Relaxed structures from a DFT study of these cases:
- the reaction Hf* + 4 F* + Al(CH3)3(g) → Hf vacancy + HfF3(CH3)(g) + AlF(CH3)2(g) at a top Hf atom (originally bonded to 6 F) on HfF4(100)
- the reaction Hf* + F* + Al(CH3)3(g) → Hf(CH3)* + AlF(CH3)2(g) at a top Hf atom (originally bonded to 6 F) on HfF4(100)
- the reaction Hf* + 4 F* → Hf vacancy + HfF4(g) at a top Hf atom (originally bonded to 6 F) on HfF4(100)
- the reaction Hf* + 4 F* + CH4(g) → Hf vacancy + HfF3(CH3)(g) + HF(g) at a top Hf atom (originally bonded to 6 F) on HfF4(100)
- the etch reaction HfF4(s) + CH4(g) → HfF3(CH3)(g) + HF(g) of bulk HfF4 (C2/c)
- a top Hf atom (originally bonded to 6 F) carrying 1 CH3 (the surface has 1 F fewer) on HfF4(100)
- the reaction Hf* + F* + CH4(g) → Hf(CH3)* + HF(g) at a top Hf atom (originally bonded to 6 F) on HfF4(100)
- the reaction Hf(CH3)* + 3 F* → Hf vacancy + HfF3(CH3)(g) at a top Hf atom (originally bonded to 6 F) on HfF4(100)

They can include metastable forms and reference structures, such as a clean host or a free molecule. Learned potentials proposed many of the starting structures, and made any amorphous part.

A slab (CF127H3Hf32), relaxed in r2SCAN+rVV10 with the first 54 atoms held:
163
Lattice="12.5099 0 0 -3.1301 12.1119 0 0 0 32.5" pbc="T T F"
F 6.862 3.337 6
F -0.847 4.198 6.009
F -0.958 9.393 6
F 3.844 10.254 6.009
F 12.185 1.041 6.611
F 3.534 3.062 6.595
F 4.365 7.097 6.611
F 8.224 9.118 6.595
F 9.27 5.714 6.898
F 1.45 11.769 6.898
F 7.005 0.626 7.086
F -0.815 6.682 7.086
F 9.272 3.13 7.294
F 1.452 9.186 7.294
Hf 7.364 2.529 7.61
Hf 10.753 4.718 7.566
Hf -0.456 8.585 7.61
Hf 2.933 10.774 7.566
F 1.586 2.205 8.095
F 6.276 8.261 8.095
F 4.196 5.037 8.199
F 8.885 11.093 8.199
F 5.468 2.561 8.308
F 10.158 8.617 8.308
F 11.482 2.902 8.389
F 3.661 8.958 8.389
Hf -0.117 1.059 8.47
Hf 3.429 3.119 8.461
Hf 4.573 7.115 8.47
Hf 8.118 9.175 8.461
F 7.421 4.031 8.985
F -0.319 5.206 9.028
F -0.399 10.087 8.985
F 4.371 11.262 9.028
F 1.973 4.347 9.243
F 6.662 10.404 9.243
F 10.512 0.708 9.254
F 3.602 1.217 9.28
F 8.157 1.512 9.276
F 6.129 6.044 9.302
F 2.691 6.764 9.254
F 8.292 7.274 9.28
F 0.337 7.568 9.277
F -1.691 12.1 9.302
F 9.638 5.04 9.384
F 1.818 11.096 9.384
F 0.243 1.979 10.409
F 4.248 3.604 10.396
Hf 7.881 5.522 10.368
Hf 1.084 5.927 10.354
F 4.932 8.034 10.41
F 8.938 9.661 10.396
Hf 0.06 11.578 10.368
Hf 5.774 11.983 10.354
F 7.156 0.322 11.411
F 8.665 3.904 11.449
F 6.286 4.599 11.41
F 2.777 5.397 11.416
F -0.667 6.361 11.405
F -1.534 10.657 11.41
F 7.468 11.456 11.415
F 4.668 0.392 11.498
F 2.29 0.925 11.52
F 9.432 1.507 11.526
F 0.611 4.202 11.454
F 9.349 6.446 11.507
F 6.977 6.978 11.521
F 1.622 7.566 11.522
F 0.842 9.977 11.475
F 5.298 10.261 11.456
F 0.005 0.389 12.34
Hf 0.915 2.273 12.334
Hf 4.385 4.428 12.312
F 4.687 6.448 12.341
Hf 5.604 8.326 12.334
Hf 9.076 10.484 12.308
F 2.786 3.083 12.373
F 7.472 9.14 12.366
F 5.17 2.569 12.74
F 11.426 2.568 12.716
F 3.604 8.634 12.713
F 9.859 8.631 12.723
Hf 5.961 0.708 13.11
F 7.554 2.07 13.141
Hf 9.432 2.873 13.124
F 10.352 4.754 13.057
Hf 10.654 6.772 13.107
F -0.266 8.126 13.072
Hf 1.612 8.924 13.135
F 2.507 10.812 13.088
F 0.897 3.619 13.936
F 5.695 4.765 13.912
F -0.214 5.788 13.938
F 5.592 9.655 13.945
F -2.113 10.818 13.918
F 4.496 11.822 13.9
F 3.991 0.514 13.963
F 9.75 0.988 14.031
F 1.591 1.225 14.038
F 8.1 4.232 13.957
F 3.173 4.919 13.974
F 8.735 6.603 14.01
F 1.911 7.048 14.037
F 6.291 7.264 14.035
F 7.872 10.967 13.973
F 0.268 10.215 14.057
F 10.162 3.219 15.047
F -1.715 7.533 15.026
F 6.054 1.358 15.052
Hf 1.427 5.269 15.078
Hf 7.161 5.683 15.083
F 2.386 9.262 15.056
Hf 6.119 11.324 15.066
Hf -0.669 11.75 15.087
F 8.304 0.772 16.132
F 2.321 3.689 16.065
F 6.794 3.83 16.081
F 7.022 9.748 16.056
F -0.175 4.427 16.157
F 8.878 5.206 16.221
F 5.46 5.894 16.218
F 0.492 6.823 16.167
F -1.079 10.005 16.218
F 4.518 10.485 16.162
F 1.096 11.3 16.195
F -2.45 12.075 16.154
F 2.811 1.179 16.412
F 2.777 6.096 16.441
F 7.513 7.248 16.393
F 10.572 0.029 16.457
Hf 6.881 2 16.978
Hf 10.455 4.118 16.986
Hf -0.941 8.076 16.968
Hf 2.632 10.191 16.982
F 11.51 2.288 17.127
F 4.871 2.435 17.053
F 9.562 8.498 17.063
F 3.653 8.353 17.192
F 0.966 8.968 17.234
F 8.808 2.881 17.279
F 10.866 6.138 17.32
F 6.207 0.074 17.385
Hf 12.015 0.461 17.827
Hf 2.927 2.691 17.875
Hf 4.181 6.529 17.852
Hf 7.612 8.747 17.866
F 4.065 4.515 18.131
F 8.789 10.578 18.147
F 5.937 7.374 18.327
F 1.261 1.276 18.355
F 6.292 9.947 18.546
F 1.577 3.86 18.558
F 6.833 2.251 18.834
F -0.954 8.232 18.836
F 10.573 4.05 18.852
F 2.668 10.106 18.856
F 11.103 0.751 19.436
F 3.657 1.94 19.434
F 8.336 7.987 19.425
H 2.216 6.328 19.734
C 3.236 6.736 19.78
H 3.162 7.786 20.087
H 3.748 6.186 20.576

A slab (CF127H3Hf32), relaxed in r2SCAN+rVV10 with the first 54 atoms held:
163
Lattice="12.5099 0 0 -3.1301 12.1119 0 0 0 32.5" pbc="T T F"
F 6.862 3.337 6
F -0.847 4.198 6.009
F -0.958 9.393 6
F 3.844 10.254 6.009
F 12.185 1.041 6.611
F 3.534 3.062 6.595
F 4.365 7.097 6.611
F 8.224 9.118 6.595
F 9.27 5.714 6.898
F 1.45 11.769 6.898
F 7.005 0.626 7.086
F -0.815 6.682 7.086
F 9.272 3.13 7.294
F 1.452 9.186 7.294
Hf 7.364 2.529 7.61
Hf 10.753 4.718 7.566
Hf -0.456 8.585 7.61
Hf 2.933 10.774 7.566
F 1.586 2.205 8.095
F 6.276 8.261 8.095
F 4.196 5.037 8.199
F 8.885 11.093 8.199
F 5.468 2.561 8.308
F 10.158 8.617 8.308
F 11.482 2.902 8.389
F 3.661 8.958 8.389
Hf -0.117 1.059 8.47
Hf 3.429 3.119 8.461
Hf 4.573 7.115 8.47
Hf 8.118 9.175 8.461
F 7.421 4.031 8.985
F -0.319 5.206 9.028
F -0.399 10.087 8.985
F 4.371 11.262 9.028
F 1.973 4.347 9.243
F 6.662 10.404 9.243
F 10.512 0.708 9.254
F 3.602 1.217 9.28
F 8.157 1.512 9.276
F 6.129 6.044 9.302
F 2.691 6.764 9.254
F 8.292 7.274 9.28
F 0.337 7.568 9.277
F -1.691 12.1 9.302
F 9.638 5.04 9.384
F 1.818 11.096 9.384
F 0.243 1.979 10.409
F 4.248 3.604 10.396
Hf 7.881 5.522 10.368
Hf 1.084 5.927 10.354
F 4.932 8.034 10.41
F 8.938 9.661 10.396
Hf 0.06 11.578 10.368
Hf 5.774 11.983 10.354
F 7.159 0.308 11.426
F 6.278 4.606 11.401
F 2.767 5.398 11.438
F -0.656 6.359 11.419
F 0.849 9.963 11.45
F 5.305 10.264 11.448
F -1.529 10.658 11.425
F 7.478 11.462 11.403
F 4.668 0.385 11.502
F 2.29 0.923 11.523
F 9.432 1.507 11.53
F 8.655 3.905 11.451
F 0.605 4.197 11.459
F 9.349 6.449 11.51
F 6.975 6.987 11.501
F 1.629 7.568 11.504
F 0.013 0.39 12.349
Hf 0.912 2.275 12.339
Hf 4.385 4.428 12.32
Hf 5.609 8.327 12.327
Hf 9.074 10.484 12.307
F 2.778 3.083 12.364
F 4.68 6.45 12.36
F 7.478 9.147 12.362
F 5.161 2.565 12.721
F 11.424 2.558 12.741
F 3.606 8.634 12.696
F 9.875 8.637 12.73
F 10.356 4.748 13.036
Hf 5.958 0.715 13.115
F 7.544 2.074 13.117
Hf 9.419 2.885 13.127
Hf 10.649 6.767 13.124
F -0.248 8.097 13.097
Hf 1.619 8.91 13.112
F 2.508 10.808 13.082
F 5.71 4.756 13.887
F 5.572 9.685 13.917
F 0.236 10.238 13.949
F 7.851 10.993 13.949
F 4.021 0.525 13.973
F 9.716 0.998 14.046
F 1.621 1.216 14.048
F 0.902 3.615 13.958
F 8.096 4.226 13.986
F 3.185 4.831 14.04
F -0.235 5.774 13.988
F 8.751 6.594 14.018
F 1.928 6.989 14.004
F 6.349 7.301 13.986
F -2.154 10.828 13.955
F 4.446 11.845 13.974
F 10.153 3.241 15.048
F -1.712 7.534 15.044
F 2.33 9.214 15.025
F 6.047 1.479 15.054
Hf 1.434 5.271 15.103
Hf 7.13 5.717 15.108
Hf 6.113 11.315 15.066
Hf -0.636 11.713 15.053
F 5.366 6.077 16.023
F 7.048 9.728 15.99
F 6.758 3.888 16.127
F 1.112 11.201 16.118
F 0.801 0.031 16.237
F 8.339 0.778 16.174
F 2.129 3.589 16.207
F -0.196 4.444 16.198
F 8.87 5.222 16.224
F 0.521 6.836 16.19
F -1.082 9.984 16.175
F 4.547 10.456 16.176
F 2.977 1.12 16.405
F 7.525 7.239 16.424
F 7.481 12.105 16.439
F 2.817 5.96 16.469
Hf 6.914 2.013 16.966
Hf 10.426 4.148 16.975
Hf -0.95 8.08 16.986
Hf 2.658 10.115 16.984
F 11.381 2.271 17.069
F 4.874 2.624 17.14
F 3.566 8.287 17.148
F 9.551 8.498 17.087
F 6.158 0.091 17.254
F 8.774 2.917 17.315
F 10.86 6.151 17.338
F 0.938 8.981 17.291
Hf 12.014 0.496 17.792
Hf 3.009 2.585 17.828
Hf 7.589 8.82 17.858
Hf 4.251 6.412 17.957
F 8.94 10.639 18.114
F 1.152 1.708 18.219
F 5.824 7.75 18.175
F 3.119 4.455 18.456
F 5.575 5.159 18.515
F 6.473 10.258 18.47
F 6.82 2.089 18.832
F 10.658 4.035 18.835
F -0.98 8.23 18.855
F 2.71 10.182 18.855
F 3.526 1.697 19.397
F 11.335 0.798 19.506
F 8.255 8.091 19.456
H 2.184 7.115 19.645
C 3.27 7.026 19.796
H 3.609 8.006 20.142
H 3.422 6.309 20.608

A slab (CF127H3Hf32), relaxed in r2SCAN+rVV10 with the first 54 atoms held:
163
Lattice="12.5099 0 0 -3.1301 12.1119 0 0 0 32.5" pbc="T T F"
F 6.862 3.337 6
F -0.847 4.198 6.009
F -0.958 9.393 6
F 3.844 10.254 6.009
F 12.185 1.041 6.611
F 3.534 3.062 6.595
F 4.365 7.097 6.611
F 8.224 9.118 6.595
F 9.27 5.714 6.898
F 1.45 11.769 6.898
F 7.005 0.626 7.086
F -0.815 6.682 7.086
F 9.272 3.13 7.294
F 1.452 9.186 7.294
Hf 7.364 2.529 7.61
Hf 10.753 4.718 7.566
Hf -0.456 8.585 7.61
Hf 2.933 10.774 7.566
F 1.586 2.205 8.095
F 6.276 8.261 8.095
F 4.196 5.037 8.199
F 8.885 11.093 8.199
F 5.468 2.561 8.308
F 10.158 8.617 8.308
F 11.482 2.902 8.389
F 3.661 8.958 8.389
Hf -0.117 1.059 8.47
Hf 3.429 3.119 8.461
Hf 4.573 7.115 8.47
Hf 8.118 9.175 8.461
F 7.421 4.031 8.985
F -0.319 5.206 9.028
F -0.399 10.087 8.985
F 4.371 11.262 9.028
F 1.973 4.347 9.243
F 6.662 10.404 9.243
F 10.512 0.708 9.254
F 3.602 1.217 9.28
F 8.157 1.512 9.276
F 6.129 6.044 9.302
F 2.691 6.764 9.254
F 8.292 7.274 9.28
F 0.337 7.568 9.277
F -1.691 12.1 9.302
F 9.638 5.04 9.384
F 1.818 11.096 9.384
F 0.243 1.979 10.409
F 4.248 3.604 10.396
Hf 7.881 5.522 10.368
Hf 1.084 5.927 10.354
F 4.932 8.034 10.41
F 8.938 9.661 10.396
Hf 0.06 11.578 10.368
Hf 5.774 11.983 10.354
F 7.16 0.311 11.423
F 6.282 4.601 11.409
F 2.767 5.396 11.438
F -0.661 6.368 11.416
F 0.851 9.957 11.434
F 5.304 10.261 11.446
F -1.529 10.656 11.424
F 7.476 11.459 11.403
F 4.667 0.39 11.502
F 2.287 0.919 11.523
F 9.435 1.509 11.527
F 8.664 3.91 11.453
F 0.601 4.2 11.459
F 9.349 6.447 11.512
F 6.974 6.978 11.517
F 1.625 7.566 11.503
F 0.007 0.393 12.349
Hf 0.911 2.277 12.339
Hf 4.384 4.427 12.319
Hf 5.607 8.325 12.329
Hf 9.074 10.485 12.305
F 2.779 3.08 12.352
F 4.68 6.446 12.354
F 7.477 9.138 12.365
F 5.164 2.57 12.729
F 11.423 2.569 12.741
F 3.606 8.63 12.693
F 9.873 8.637 12.736
Hf 5.962 0.716 13.112
F 7.546 2.079 13.109
Hf 9.419 2.884 13.128
F 10.348 4.754 13.067
Hf 10.649 6.768 13.123
F -0.252 8.108 13.111
Hf 1.617 8.915 13.102
F 2.52 10.81 13.06
F 5.697 4.768 13.91
F -0.21 5.781 13.948
F 5.568 9.689 13.91
F 0.237 10.269 13.906
F -2.158 10.834 13.95
F 7.853 10.988 13.942
F 4.04 0.534 13.98
F 9.721 0.991 14.031
F 1.631 1.215 14.039
F 0.911 3.608 13.959
F 8.085 4.233 13.982
F 3.183 4.819 14.035
F 8.721 6.605 14.01
F 1.941 6.999 13.998
F 6.297 7.292 14.026
F 4.45 11.852 13.973
F -1.723 7.487 15.05
F 2.301 9.237 15.008
Hf -0.63 11.712 15.043
F 6.072 1.484 15.053
F 10.121 3.221 15.06
Hf 1.436 5.282 15.097
Hf 7.134 5.713 15.111
Hf 6.119 11.315 15.061
F 7.049 9.72 15.969
F 6.784 3.877 16.133
F 5.361 5.986 16.134
F -1.082 9.955 16.127
F 1.091 11.201 16.128
F 0.834 0.031 16.241
F 8.375 0.782 16.18
F 2.077 3.597 16.243
F -0.229 4.461 16.155
F 8.882 5.232 16.218
F 0.518 6.839 16.183
F 4.552 10.477 16.168
F 3 1.146 16.376
F 2.823 5.952 16.435
F 7.495 7.229 16.435
F 7.522 12.097 16.409
Hf 6.937 1.995 16.964
Hf 10.43 4.147 16.982
Hf -0.953 8.078 16.988
Hf 2.657 10.109 16.981
F 11.395 2.273 17.066
F 4.903 2.609 17.141
F 3.572 8.313 17.061
F 9.536 8.487 17.05
F 6.161 0.087 17.237
F 8.781 2.922 17.34
F 0.93 8.981 17.298
F 10.866 6.152 17.37
Hf 12.029 0.494 17.789
Hf 3.024 2.587 17.803
Hf 7.604 8.858 17.844
Hf 4.295 6.444 17.946
F 5.776 7.913 18.114
F 9.019 10.639 18.104
F 1.169 1.702 18.213
F 3.307 4.462 18.378
H 6.883 5.413 18.503
F 6.569 10.363 18.45
F 6.838 2.051 18.833
F 10.68 4.028 18.838
F -1.034 8.295 18.846
F 2.741 10.169 18.846
C 5.909 5.355 19.005
H 5.729 4.306 19.253
F 3.52 1.75 19.407
F 3.235 6.955 19.41
F 8.218 8.062 19.432
F 11.342 0.794 19.499
H 6.05 5.874 19.962
